Relaxed structures from a DFT study of these cases:
- the reaction Ru(tmm)(CO)3 → Ru(tmm)(CO)2* + CO (Ru(tmm)(CO)3 = tricarbonyl(trimethylenemethane)ruthenium) at a full inhibitor layer of butanal (bound by butanal → C4H8O*; 0.9 per nm²) on amorphous Si3N4 with 4.3 NH2 and 4.3 NH per nm²
- the reaction [C4H8O]* + Ru(tmm)(CO)3 → [C4H8O]Ru(tmm)(CO)2* + CO (Ru(tmm)(CO)3 = tricarbonyl(trimethylenemethane)ruthenium) at a full inhibitor layer of butanal (bound by butanal → C4H8O*; 0.9 per nm²) on amorphous Si3N4 with 4.3 NH2 and 4.3 NH per nm²
- the reaction N-H* + Ru(tmm)(CO)3 → N-Ru(CO)3(tmm·H)* (Ru(tmm)(CO)3 = tricarbonyl(trimethylenemethane)ruthenium) at a full inhibitor layer of butanal (bound by butanal → C4H8O*; 0.9 per nm²) on amorphous Si3N4 with 4.3 NH2 and 4.3 NH per nm²
- tricarbonyl(trimethylenemethane)ruthenium adsorbed on a full inhibitor layer of butanal (bound by butanal → C4H8O*; 0.9 per nm²) on amorphous Si3N4 with 4.3 NH2 and 4.3 NH per nm²

They can include metastable forms and reference structures, such as a clean host or a free molecule. Learned potentials proposed many of the starting structures, and made any amorphous part.

A slab (C11H42N46O4RuSi31), relaxed in r2SCAN+rVV10 with the first 39 atoms held:
135
Lattice="10.7284 0 0 0.5929 10.8538 0 0 0 30" pbc="T T F"
H 2.188 4.547 6
H 5.754 2.33 6.18
H 10.494 4.261 6.169
H 3.997 7.335 6.398
H 6.981 8.052 6.417
H 3.483 2.948 6.589
H 6.258 10.457 6.727
H 5.228 4.859 6.786
Si 1.007 4.577 6.898
H 1.956 8.568 7.009
H 10.335 1.802 7.178
N 3.734 6.919 7.282
Si 5.192 1.868 7.478
N 3.711 2.662 7.536
N 8.811 6.255 7.483
H 2.967 10.382 7.474
N 5.474 0.144 7.553
H 8.732 0.884 7.606
H 11.187 8.916 7.608
N 0.959 6.191 7.706
Si 7.428 7.49 7.714
N 8.138 0.096 7.828
Si 4.791 5.75 7.882
Si 2.231 7.385 7.867
N 10.335 8.554 8.019
N 1.193 3.546 8.275
Si 10.277 6.88 8.401
N 3.258 10.443 8.433
Si 10.619 2.415 8.501
N 6.178 6.616 8.522
Si 6.697 0.455 8.707
N 6.376 2.136 8.839
Si 2.889 3.427 8.774
Si 9.291 9.658 8.783
Si 8.696 4.95 8.914
N 7.897 8.588 8.904
N 9.094 3.269 8.985
N 3.942 4.813 9.137
N 2.371 7.853 9.543
Si 2.24 0.798 9.615
N 0.528 1.116 9.589
Si 3.469 9.265 9.633
Si 7.501 3.029 9.831
N 9.795 5.988 9.79
N 7.274 4.741 9.887
N 3.06 2.267 10.009
N 4.981 8.669 9.96
Si 6.633 8.937 10.012
Si 6.396 6.183 10.203
N 7.132 10.543 10.321
N 9.726 10.459 10.337
Si 3.891 5.096 10.821
N 3.361 10.554 10.82
Si 10.562 0.227 11.009
Si 1.968 7.097 11.123
N 6.91 7.61 11.114
N 4.984 6.276 11.209
N 2.28 5.365 11.304
N 7.813 2.457 11.443
Si 10.029 5.783 11.447
Si 8.438 10.331 11.479
Si 3.648 2.47 11.632
N 4.628 3.808 11.594
Si 4.78 7.95 11.572
N 10.507 4.149 11.794
N 0.388 7.087 11.81
N 3.093 8.023 12.068
N 0.885 9.705 12.084
N 4.767 1.288 12.201
N 8.868 8.83 12.232
Si 4.394 10.737 12.239
N 10.522 1.418 12.267
Si 9.453 2.795 12.258
Si 1.415 4.271 12.397
Si 6.48 1.774 12.518
H 5.104 4.033 12.463
N 8.685 6.043 12.475
Si 7.848 7.514 12.528
N 2.235 2.748 12.629
Si 10.494 8.506 12.582
N 5.259 9.306 12.574
N 7.415 0.386 12.875
Si 2.326 9.329 12.973
H 8.527 5.342 13.189
N 2.425 0.049 13.317
Si 1.294 1.401 13.267
H 5.813 9.183 13.415
H 7.872 10.655 13.688
N 6.247 2.899 13.784
N 9.076 3.242 13.9
N 1.206 4.886 14.014
N 7.035 7.675 14.048
H 7.045 3.413 14.133
H 0.72 5.775 14.083
O 10.389 8.287 14.233
H 9.845 3.76 14.318
H 6.317 7.003 14.285
H 2.24 7.52 14.405
H 8.791 2.491 14.517
H 5.524 2.749 14.469
N 1.993 8.502 14.457
H 2.042 4.925 14.581
O 4.392 5.821 14.579
H 7.702 7.737 14.809
N 0.782 1.475 14.898
C 0.731 8.697 15.102
H 0.154 2.183 15.237
H 3.434 2.251 15.317
H 0.607 9.772 15.292
C 4.48 5.192 15.534
H 1.456 1.204 15.597
H 0.75 6.855 16.183
H 4.73 1.398 16.307
C 3.966 2.166 16.259
H 1.83 3.765 16.439
C 0.613 7.924 16.401
H 10.318 8.036 16.773
O 7.604 3.609 16.997
C 6.483 3.834 17.045
Ru 4.596 4.143 17.122
H 2.626 8.248 17.072
C 2.409 3.657 17.349
C 3.303 2.547 17.468
C 1.61 8.374 17.459
H 1.484 9.449 17.635
H 1.97 4.066 18.25
C 4.664 5.621 18.339
C 4.129 2.554 18.635
H 1.598 6.542 18.614
H 4.903 1.803 18.731
C 1.446 7.614 18.768
O 4.699 6.491 19.08
H 0.442 7.747 19.178
H 2.164 7.944 19.52
H 3.721 2.94 19.561

A slab (C11H42N46O4RuSi31), relaxed in r2SCAN+rVV10 with the first 39 atoms held:
135
Lattice="10.7284 0 0 0.5929 10.8538 0 0 0 30" pbc="T T F"
H 2.188 4.547 6
H 5.754 2.33 6.18
H 10.494 4.261 6.169
H 3.997 7.335 6.398
H 6.981 8.052 6.417
H 3.483 2.948 6.589
H 6.258 10.457 6.727
H 5.228 4.859 6.786
Si 1.007 4.577 6.898
H 1.956 8.568 7.009
H 10.335 1.802 7.178
N 3.734 6.919 7.282
Si 5.192 1.868 7.478
N 3.711 2.662 7.536
N 8.811 6.255 7.483
H 2.967 10.382 7.474
N 5.474 0.144 7.553
H 8.732 0.884 7.606
H 11.187 8.916 7.608
N 0.959 6.191 7.706
Si 7.428 7.49 7.714
N 8.138 0.096 7.828
Si 4.791 5.75 7.882
Si 2.231 7.385 7.867
N 10.335 8.554 8.019
N 1.193 3.546 8.275
Si 10.277 6.88 8.401
N 3.258 10.443 8.433
Si 10.619 2.415 8.501
N 6.178 6.616 8.522
Si 6.697 0.455 8.707
N 6.376 2.136 8.839
Si 2.889 3.427 8.774
Si 9.291 9.658 8.783
Si 8.696 4.95 8.914
N 7.897 8.588 8.904
N 9.094 3.269 8.985
N 3.942 4.813 9.137
N 2.371 7.853 9.543
Si 2.24 0.799 9.616
N 0.529 1.12 9.596
Si 3.468 9.265 9.634
Si 7.5 3.028 9.833
N 9.794 5.99 9.789
N 7.273 4.74 9.887
N 3.067 2.266 10.005
N 4.98 8.669 9.961
Si 6.632 8.937 10.012
Si 6.396 6.183 10.203
N 7.134 10.542 10.321
N 9.729 10.457 10.339
Si 3.89 5.098 10.818
N 3.359 10.554 10.821
Si 10.564 0.228 11.018
Si 1.967 7.097 11.125
N 6.909 7.609 11.113
N 4.984 6.275 11.212
N 2.282 5.365 11.305
N 7.81 2.455 11.444
Si 10.029 5.779 11.446
Si 8.441 10.323 11.478
Si 3.655 2.469 11.626
N 4.641 3.808 11.588
Si 4.781 7.95 11.573
N 10.508 4.144 11.783
N 0.389 7.081 11.816
N 3.093 8.021 12.072
N 0.885 9.701 12.086
N 4.767 1.285 12.194
N 8.866 8.822 12.233
Si 4.391 10.736 12.242
N 10.524 1.417 12.282
Si 9.451 2.796 12.26
Si 1.415 4.269 12.395
Si 6.481 1.759 12.524
H 5.088 4.082 12.452
N 8.682 6.036 12.471
Si 7.845 7.507 12.528
N 2.244 2.752 12.616
Si 10.493 8.503 12.585
N 5.259 9.307 12.575
N 7.424 0.379 12.872
Si 2.325 9.328 12.977
H 8.536 5.337 13.19
N 2.421 0.049 13.322
Si 1.306 1.415 13.272
H 5.804 9.179 13.421
H 7.898 10.663 13.698
N 6.248 2.777 13.879
N 9.051 3.261 13.892
N 1.194 4.861 14.012
N 7.02 7.653 14.042
H 6.923 3.49 14.118
H 0.744 5.763 14.124
H 5.318 2.942 14.223
O 10.388 8.296 14.237
H 9.827 3.769 14.312
H 6.317 6.965 14.281
H 2.221 7.515 14.409
H 8.751 2.516 14.509
N 1.993 8.502 14.461
O 4.54 5.466 14.647
H 1.965 4.768 14.656
H 7.674 7.741 14.812
N 0.826 1.548 14.914
C 0.73 8.721 15.099
H 0.28 2.339 15.216
H 0.617 9.801 15.264
H 1.577 1.375 15.566
C 4.298 4.918 15.628
H 4.606 1.671 15.811
H 0.689 6.905 16.227
C 0.596 7.983 16.418
H 6.544 3.021 16.557
C 4.148 1.88 16.769
H 10.309 8.145 16.794
H 3.256 1.312 17.002
H 2.623 8.191 17.096
C 2.082 4.124 17.344
Ru 3.998 4.069 17.308
O 0.938 4.093 17.386
C 6.048 3.177 17.507
C 1.617 8.426 17.457
H 1.579 9.517 17.551
C 4.968 2.309 17.859
H 6.64 3.621 18.298
C 4.331 5.66 18.317
H 1.406 6.693 18.747
C 1.377 7.783 18.816
C 4.255 2.673 19.043
O 4.572 6.58 18.952
H 11.123 8.057 19.21
H 3.358 2.123 19.302
H 2.129 8.089 19.545
H 4.801 3.11 19.868

A slab (C11H42N46O4RuSi31), relaxed in r2SCAN+rVV10 with the first 39 atoms held:
135
Lattice="10.7284 0 0 0.5929 10.8538 0 0 0 30" pbc="T T F"
H 2.188 4.547 6
H 5.754 2.33 6.18
H 10.494 4.261 6.169
H 3.997 7.335 6.398
H 6.981 8.052 6.417
H 3.483 2.948 6.589
H 6.258 10.457 6.727
H 5.228 4.859 6.786
Si 1.007 4.577 6.898
H 1.956 8.568 7.009
H 10.335 1.802 7.178
N 3.734 6.919 7.282
Si 5.192 1.868 7.478
N 3.711 2.662 7.536
N 8.811 6.255 7.483
H 2.967 10.382 7.474
N 5.474 0.144 7.553
H 8.732 0.884 7.606
H 11.187 8.916 7.608
N 0.959 6.191 7.706
Si 7.428 7.49 7.714
N 8.138 0.096 7.828
Si 4.791 5.75 7.882
Si 2.231 7.385 7.867
N 10.335 8.554 8.019
N 1.193 3.546 8.275
Si 10.277 6.88 8.401
N 3.258 10.443 8.433
Si 10.619 2.415 8.501
N 6.178 6.616 8.522
Si 6.697 0.455 8.707
N 6.376 2.136 8.839
Si 2.889 3.427 8.774
Si 9.291 9.658 8.783
Si 8.696 4.95 8.914
N 7.897 8.588 8.904
N 9.094 3.269 8.985
N 3.942 4.813 9.137
N 2.371 7.853 9.543
Si 2.246 0.799 9.614
N 0.536 1.124 9.592
Si 3.467 9.266 9.633
Si 7.5 3.028 9.835
N 9.795 5.987 9.791
N 7.273 4.74 9.886
N 3.074 2.262 10
N 4.977 8.665 9.961
Si 6.628 8.937 10.009
Si 6.393 6.18 10.204
N 7.129 10.543 10.316
N 9.729 10.486 10.326
Si 3.894 5.089 10.822
N 3.362 10.553 10.821
Si 10.571 0.234 11.007
Si 1.971 7.09 11.124
N 6.897 7.611 11.114
N 4.982 6.271 11.216
N 2.283 5.358 11.301
N 7.81 2.455 11.449
Si 10.028 5.773 11.449
Si 8.442 10.34 11.462
Si 3.659 2.464 11.622
N 4.644 3.8 11.586
Si 4.783 7.947 11.576
N 10.507 4.145 11.808
N 0.392 7.073 11.816
N 3.092 8.01 12.086
N 0.894 9.696 12.055
N 4.768 1.278 12.196
N 8.877 8.825 12.167
Si 4.388 10.732 12.246
N 10.532 1.408 12.283
Si 9.457 2.785 12.272
Si 1.424 4.267 12.402
Si 6.481 1.761 12.522
H 5.11 4.021 12.46
N 8.67 6.034 12.462
Si 7.86 7.521 12.508
Si 10.493 8.511 12.544
N 2.244 2.746 12.603
N 5.249 9.3 12.585
N 7.421 0.374 12.872
Si 2.317 9.324 12.976
H 8.536 5.366 13.212
N 2.414 0.04 13.323
Si 1.314 1.418 13.275
H 5.843 9.182 13.399
H 7.871 10.638 13.681
N 6.22 2.864 13.816
N 9.069 3.194 13.918
N 1.241 4.858 14.025
N 7.114 7.758 14.044
H 0.76 5.743 14.144
H 7.037 3.292 14.235
O 10.353 8.332 14.197
H 9.799 3.769 14.329
H 2.103 7.528 14.424
H 8.903 2.399 14.525
H 5.501 2.609 14.476
H 6.533 7.036 14.45
N 1.945 8.53 14.479
H 2.056 4.823 14.624
H 5.074 5.118 14.591
H 7.822 8.023 14.721
H 4.281 6.776 14.778
N 0.862 1.581 14.925
C 0.661 8.803 15.067
H 0.466 2.456 15.234
C 4.607 5.85 15.243
H 0.556 9.894 15.161
H 1.6 1.299 15.556
H 0.693 7.083 16.339
H 9.088 7.846 16.339
O 8.419 5.042 16.438
C 3.912 5.39 16.406
C 0.471 8.156 16.425
H 4.96 3.487 16.453
C 7.393 5.461 16.726
H 3.138 7.362 16.841
C 6.089 8.011 17.049
C 9.803 8.342 17
O 6.304 9.131 16.974
H 9.543 9.407 16.995
C 4.486 4.251 17.055
H 1.214 8.584 17.107
Ru 5.672 6.147 17.214
C 3.453 6.424 17.28
H 4.066 3.921 17.997
H 3 6.153 18.225
H 9.91 6.712 18.424
C 9.672 7.778 18.408
H 8.659 7.899 18.799
C 5.962 6.063 19.1
H 10.355 8.28 19.098
O 6.106 5.994 20.232

A slab (C4H36N46OSi31), relaxed in r2SCAN+rVV10 with the first 39 atoms held:
118
Lattice="10.7284 0 0 0.5929 10.8538 0 0 0 27.5" pbc="T T F"
H 2.188 4.547 6
H 5.754 2.33 6.18
H 10.494 4.261 6.169
H 3.997 7.335 6.398
H 6.981 8.052 6.417
H 3.483 2.948 6.589
H 6.258 10.457 6.727
H 5.228 4.859 6.786
Si 1.007 4.577 6.898
H 1.956 8.568 7.009
H 10.335 1.802 7.178
N 3.734 6.919 7.282
Si 5.192 1.868 7.478
N 3.711 2.662 7.536
N 8.811 6.255 7.483
H 2.967 10.382 7.474
N 5.474 0.144 7.553
H 8.732 0.884 7.605
H 11.187 8.916 7.608
N 0.959 6.191 7.706
Si 7.428 7.49 7.714
N 8.138 0.096 7.828
Si 4.791 5.75 7.882
Si 2.231 7.385 7.867
N 10.335 8.554 8.019
N 1.193 3.546 8.275
Si 10.277 6.88 8.401
N 3.258 10.443 8.433
Si 10.619 2.415 8.501
N 6.178 6.616 8.522
Si 6.697 0.455 8.707
N 6.376 2.136 8.839
Si 2.889 3.427 8.774
Si 9.291 9.658 8.783
Si 8.696 4.95 8.914
N 7.897 8.588 8.904
N 9.094 3.269 8.985
N 3.942 4.813 9.137
N 2.371 7.853 9.543
Si 2.238 0.798 9.614
N 0.526 1.118 9.594
Si 3.468 9.265 9.632
Si 7.501 3.029 9.834
N 9.796 5.986 9.79
N 7.273 4.74 9.885
N 3.067 2.262 10
N 4.979 8.669 9.962
Si 6.633 8.935 10.013
Si 6.396 6.182 10.203
N 7.132 10.541 10.321
N 9.725 10.455 10.343
Si 3.893 5.098 10.821
N 3.356 10.552 10.819
Si 10.563 0.226 11.017
Si 1.965 7.097 11.123
N 6.917 7.606 11.106
N 4.985 6.278 11.214
N 2.281 5.366 11.299
N 7.812 2.462 11.449
Si 10.027 5.777 11.448
Si 8.435 10.328 11.482
Si 3.656 2.47 11.62
N 4.637 3.808 11.586
Si 4.775 7.952 11.572
N 10.509 4.148 11.803
N 11.113 7.082 11.812
N 3.089 8.018 12.078
N 0.88 9.698 12.086
N 4.768 1.286 12.19
N 8.857 8.829 12.246
Si 4.391 10.738 12.238
N 10.53 1.412 12.282
Si 9.457 2.79 12.268
Si 1.423 4.272 12.395
Si 6.479 1.774 12.524
H 5.106 4.026 12.461
N 8.678 6.034 12.471
Si 7.841 7.505 12.527
N 2.241 2.751 12.603
Si 10.488 8.501 12.583
N 5.263 9.308 12.568
N 7.418 0.388 12.877
Si 2.321 9.329 12.977
H 8.53 5.344 13.197
N 2.421 0.047 13.317
Si 1.315 1.419 13.271
H 5.766 9.162 13.436
H 7.872 10.659 13.691
N 6.224 2.885 13.805
N 9.079 3.209 13.919
N 1.246 4.868 14.02
N 7.006 7.637 14.039
H 0.799 5.772 14.131
H 7.034 3.342 14.204
O 10.392 8.277 14.233
H 9.839 3.757 14.315
H 6.38 6.887 14.306
H 2.223 7.54 14.444
H 8.9 2.414 14.522
H 5.496 2.681 14.472
N 1.988 8.526 14.475
H 2.056 4.804 14.622
H 7.654 7.805 14.801
N 0.863 1.572 14.922
C 0.716 8.74 15.095
H 0.462 2.441 15.241
H 0.579 9.822 15.234
H 1.598 1.282 15.552
H 0.815 6.969 16.285
H 9.206 7.716 16.437
C 0.593 8.035 16.431
C 9.953 8.191 17.078
H 1.372 8.436 17.088
H 9.695 9.256 17.12
H 10.142 6.522 18.448
C 9.895 7.586 18.474
H 8.902 7.687 18.915
H 10.609 8.073 19.142

A slab (C4H36N46OSi31), relaxed in r2SCAN+rVV10 with the first 39 atoms held:
118
Lattice="10.7284 0 0 0.5929 10.8538 0 0 0 27.5" pbc="T T F"
H 2.188 4.547 6
H 5.754 2.33 6.18
H 10.494 4.261 6.169
H 3.997 7.335 6.398
H 6.981 8.052 6.417
H 3.483 2.948 6.589
H 6.258 10.457 6.727
H 5.228 4.859 6.786
Si 1.007 4.577 6.898
H 1.956 8.568 7.009
H 10.335 1.802 7.178
N 3.734 6.919 7.282
Si 5.192 1.868 7.478
N 3.711 2.662 7.536
N 8.811 6.255 7.483
H 2.967 10.382 7.474
N 5.474 0.144 7.553
H 8.732 0.884 7.605
H 11.187 8.916 7.608
N 0.959 6.191 7.706
Si 7.428 7.49 7.714
N 8.138 0.096 7.828
Si 4.791 5.75 7.882
Si 2.231 7.385 7.867
N 10.335 8.554 8.019
N 1.193 3.546 8.275
Si 10.277 6.88 8.401
N 3.258 10.443 8.433
Si 10.619 2.415 8.501
N 6.178 6.616 8.522
Si 6.697 0.455 8.707
N 6.376 2.136 8.839
Si 2.889 3.427 8.774
Si 9.291 9.658 8.783
Si 8.696 4.95 8.914
N 7.897 8.588 8.904
N 9.094 3.269 8.985
N 3.942 4.813 9.137
N 2.371 7.853 9.543
Si 2.232 0.799 9.609
N 0.521 1.126 9.6
Si 3.457 9.266 9.64
Si 7.495 3.032 9.837
N 9.8 5.987 9.795
N 7.274 4.748 9.892
N 4.975 8.681 9.95
N 3.065 2.262 9.998
Si 6.62 8.945 9.986
Si 6.382 6.187 10.205
N 7.132 10.541 10.318
N 9.728 10.455 10.332
Si 3.887 5.093 10.816
N 3.325 10.557 10.821
Si 10.559 0.224 11.016
Si 1.992 7.107 11.134
N 6.847 7.646 11.14
N 4.97 6.274 11.195
N 2.281 5.37 11.288
N 7.791 2.461 11.453
Si 10.048 5.78 11.458
Si 8.443 10.293 11.464
Si 3.647 2.46 11.618
N 4.633 3.8 11.595
Si 4.831 7.955 11.581
N 10.523 4.143 11.813
N 0.412 7.077 11.833
N 3.125 8.051 12.071
N 0.871 9.695 12.084
N 4.749 1.261 12.174
N 8.861 8.785 12.192
Si 4.344 10.731 12.246
N 10.492 1.406 12.292
Si 9.439 2.807 12.263
Si 1.448 4.289 12.411
Si 6.453 1.747 12.517
H 5.038 4.077 12.481
N 8.704 6.043 12.484
Si 7.822 7.48 12.543
N 2.236 2.738 12.603
Si 10.485 8.491 12.583
N 5.233 9.311 12.652
N 7.341 0.315 12.845
H 6.19 9.586 12.844
Si 2.305 9.319 12.986
H 8.481 5.283 13.119
N 2.385 0.049 13.327
Si 1.286 1.427 13.253
H 8.063 10.748 13.752
N 6.216 2.745 13.885
N 8.994 3.278 13.875
N 1.475 4.983 13.996
N 6.921 7.393 13.991
H 6.79 3.548 14.088
H 0.819 5.732 14.178
H 6.159 8.014 14.216
O 10.354 8.33 14.235
H 5.303 2.784 14.31
H 8.485 2.612 14.442
H 9.8 3.607 14.396
H 2.205 7.498 14.425
N 1.962 8.484 14.454
H 1.447 4.302 14.746
H 7.435 7.122 14.816
N 0.787 1.784 14.868
H 10.568 1.532 15.108
C 0.706 8.711 15.098
H 0.61 9.793 15.284
H 1.417 1.449 15.585
H 0.723 6.895 16.212
C 0.569 7.964 16.41
H 10.267 8.075 16.761
H 2.566 8.35 17.086
C 1.548 8.444 17.472
H 1.386 9.513 17.649
H 1.592 6.613 18.63
C 1.406 7.679 18.78
H 11.128 7.782 19.191
H 2.111 8.035 19.532

A slab (C11H42N46O4RuSi31), relaxed in r2SCAN+rVV10 with the first 39 atoms held:
135
Lattice="10.7284 0 0 0.5929 10.8538 0 0 0 30" pbc="T T F"
H 2.188 4.547 6
H 5.754 2.33 6.18
H 10.494 4.261 6.169
H 3.997 7.335 6.398
H 6.981 8.052 6.417
H 3.483 2.948 6.589
H 6.258 10.457 6.727
H 5.228 4.859 6.786
Si 1.007 4.577 6.898
H 1.956 8.568 7.009
H 10.335 1.802 7.178
N 3.734 6.919 7.282
Si 5.192 1.868 7.478
N 3.711 2.662 7.536
N 8.811 6.255 7.483
H 2.967 10.382 7.474
N 5.474 0.144 7.553
H 8.732 0.884 7.606
H 11.187 8.916 7.608
N 0.959 6.191 7.706
Si 7.428 7.49 7.714
N 8.138 0.096 7.828
Si 4.791 5.75 7.882
Si 2.231 7.385 7.867
N 10.335 8.554 8.019
N 1.193 3.546 8.275
Si 10.277 6.88 8.401
N 3.258 10.443 8.433
Si 10.619 2.415 8.501
N 6.178 6.616 8.522
Si 6.697 0.455 8.707
N 6.376 2.136 8.839
Si 2.889 3.427 8.774
Si 9.291 9.658 8.783
Si 8.696 4.95 8.914
N 7.897 8.588 8.904
N 9.094 3.269 8.985
N 3.942 4.813 9.137
N 2.371 7.853 9.543
Si 2.234 0.801 9.608
N 0.524 1.129 9.601
Si 3.459 9.264 9.638
Si 7.494 3.032 9.833
N 9.797 5.989 9.794
N 7.274 4.747 9.891
N 4.977 8.681 9.947
N 3.069 2.267 10.003
Si 6.622 8.946 9.99
Si 6.383 6.188 10.206
N 7.135 10.543 10.322
N 9.73 10.457 10.331
Si 3.883 5.095 10.812
N 3.329 10.557 10.815
Si 10.562 0.222 11.02
Si 1.992 7.111 11.138
N 6.845 7.647 11.144
N 4.967 6.276 11.191
N 2.282 5.372 11.295
N 7.781 2.45 11.446
Si 10.046 5.782 11.457
Si 8.45 10.287 11.466
Si 3.639 2.47 11.626
N 4.634 3.813 11.624
Si 4.834 7.957 11.581
N 10.521 4.141 11.8
N 0.412 7.076 11.832
N 3.128 8.052 12.074
N 0.875 9.694 12.08
N 4.746 1.267 12.169
N 8.864 8.78 12.188
Si 4.34 10.732 12.237
N 10.491 1.406 12.294
Si 9.441 2.807 12.262
Si 1.439 4.293 12.415
Si 6.454 1.711 12.489
H 4.9 4.189 12.527
N 8.7 6.04 12.48
Si 7.824 7.48 12.549
N 2.235 2.745 12.615
Si 10.488 8.491 12.591
N 5.233 9.318 12.646
N 7.353 0.309 12.852
H 6.186 9.588 12.864
Si 2.305 9.322 12.992
H 8.492 5.287 13.13
N 2.385 0.057 13.317
Si 1.28 1.433 13.269
H 8.035 10.739 13.764
N 6.241 2.723 13.924
N 8.983 3.3 13.86
H 6.871 3.522 13.922
H 5.294 3.075 13.998
N 1.448 4.987 13.998
N 6.921 7.391 13.995
H 0.822 5.763 14.173
H 6.183 8.033 14.239
O 10.354 8.329 14.236
H 9.78 3.677 14.363
H 8.541 2.619 14.47
H 2.216 7.516 14.454
N 1.959 8.497 14.455
C 4.486 5.39 14.749
H 1.39 4.31 14.75
H 7.419 7.077 14.816
H 4.411 0.066 14.939
N 0.778 1.807 14.868
C 0.704 8.73 15.103
H 10.596 1.474 15.154
H 0.597 9.809 15.275
H 3.575 2.337 15.412
H 1.449 1.58 15.593
O 4.257 6.132 15.566
C 5.004 0.125 15.844
Ru 6.322 1.954 16.058
C 7.944 1.039 16.163
H 0.722 6.922 16.229
H 6.066 10.056 16.169
O 8.912 0.425 16.342
C 4.12 2.322 16.353
C 0.572 7.994 16.418
C 6.976 3.605 16.686
C 4.617 1.072 16.838
H 10.273 8.113 16.774
H 3.874 3.104 17.061
O 7.353 4.606 17.115
H 2.575 8.404 17.071
C 1.56 8.483 17.469
H 1.383 9.549 17.654
C 5.531 1.193 17.942
H 6.019 0.298 18.307
H 1.647 6.644 18.611
H 5.35 1.961 18.684
C 1.445 7.706 18.772
H 0.441 7.789 19.195
H 2.153 8.069 19.518

A slab (C10H42N46O3RuSi31), relaxed in r2SCAN+rVV10 with the first 39 atoms held:
133
Lattice="10.7284 0 0 0.5929 10.8538 0 0 0 30" pbc="T T F"
H 2.188 4.547 6
H 5.754 2.33 6.18
H 10.494 4.261 6.169
H 3.997 7.335 6.398
H 6.981 8.052 6.417
H 3.483 2.948 6.589
H 6.258 10.457 6.727
H 5.228 4.859 6.786
Si 1.007 4.577 6.898
H 1.956 8.568 7.009
H 10.335 1.802 7.178
N 3.734 6.919 7.282
Si 5.192 1.868 7.478
N 3.711 2.662 7.536
N 8.811 6.255 7.483
H 2.967 10.382 7.474
N 5.474 0.144 7.553
H 8.732 0.884 7.606
H 11.187 8.916 7.608
N 0.959 6.191 7.706
Si 7.428 7.49 7.714
N 8.138 0.096 7.828
Si 4.791 5.75 7.882
Si 2.231 7.385 7.867
N 10.335 8.554 8.019
N 1.193 3.546 8.275
Si 10.277 6.88 8.401
N 3.258 10.443 8.433
Si 10.619 2.415 8.501
N 6.178 6.616 8.522
Si 6.697 0.455 8.707
N 6.376 2.136 8.839
Si 2.889 3.427 8.774
Si 9.291 9.658 8.783
Si 8.696 4.95 8.914
N 7.897 8.588 8.904
N 9.094 3.269 8.985
N 3.942 4.813 9.137
N 2.371 7.853 9.543
Si 2.233 0.801 9.608
N 0.523 1.128 9.602
Si 3.459 9.264 9.638
Si 7.494 3.033 9.833
N 9.798 5.988 9.794
N 7.273 4.747 9.891
N 4.977 8.68 9.947
N 3.068 2.268 10.004
Si 6.622 8.945 9.99
Si 6.384 6.188 10.205
N 7.135 10.543 10.323
N 9.731 10.454 10.333
Si 3.881 5.099 10.81
N 3.33 10.558 10.815
Si 10.562 0.222 11.022
Si 1.991 7.112 11.137
N 6.846 7.646 11.143
N 4.969 6.275 11.192
N 2.28 5.373 11.291
N 7.779 2.453 11.449
Si 10.047 5.781 11.457
Si 8.45 10.285 11.468
Si 3.639 2.469 11.626
N 4.635 3.812 11.615
Si 4.833 7.956 11.581
N 10.524 4.143 11.808
N 0.411 7.078 11.829
N 3.127 8.055 12.07
N 0.874 9.694 12.086
N 4.747 1.268 12.171
N 8.861 8.78 12.196
Si 4.341 10.732 12.237
N 10.492 1.408 12.295
Si 9.443 2.809 12.266
Si 1.443 4.298 12.421
Si 6.457 1.71 12.491
H 4.959 4.178 12.5
N 8.7 6.039 12.48
N 2.238 2.747 12.617
Si 7.82 7.477 12.551
Si 10.487 8.489 12.593
N 5.233 9.317 12.645
N 7.357 0.312 12.854
H 6.184 9.582 12.874
Si 2.307 9.321 12.994
H 8.495 5.287 13.131
N 2.387 0.058 13.316
Si 1.282 1.435 13.269
H 8.027 10.733 13.763
N 6.23 2.717 13.934
N 8.977 3.298 13.863
H 6.845 3.529 13.943
H 5.27 3.029 14.017
N 1.466 4.997 13.999
N 6.909 7.377 13.99
H 0.842 5.774 14.178
H 6.153 7.998 14.231
O 10.364 8.316 14.237
H 9.772 3.673 14.371
H 8.534 2.612 14.468
H 2.221 7.518 14.464
N 1.967 8.501 14.463
H 1.425 4.328 14.758
H 7.398 7.054 14.813
H 4.408 0.042 14.938
N 0.778 1.807 14.868
C 0.707 8.746 15.097
H 10.598 1.467 15.153
H 0.599 9.83 15.235
H 3.586 2.309 15.456
H 1.449 1.583 15.594
C 5.012 0.087 15.836
C 7.962 0.992 16.146
Ru 6.339 1.909 16.062
H 6.078 10.014 16.142
O 8.927 0.374 16.323
H 0.734 6.98 16.291
C 4.144 2.28 16.388
C 0.565 8.055 16.436
C 7.008 3.542 16.721
C 4.641 1.021 16.848
H 10.258 8.173 16.769
H 3.913 3.054 17.11
H 2.548 8.521 17.112
O 7.402 4.525 17.178
C 1.523 8.605 17.484
H 1.329 9.676 17.613
C 5.57 1.122 17.942
H 6.06 0.219 18.288
H 5.402 1.879 18.697
H 1.602 6.825 18.719
C 1.387 7.891 18.822
H 11.102 7.986 19.217
H 2.076 8.299 19.564
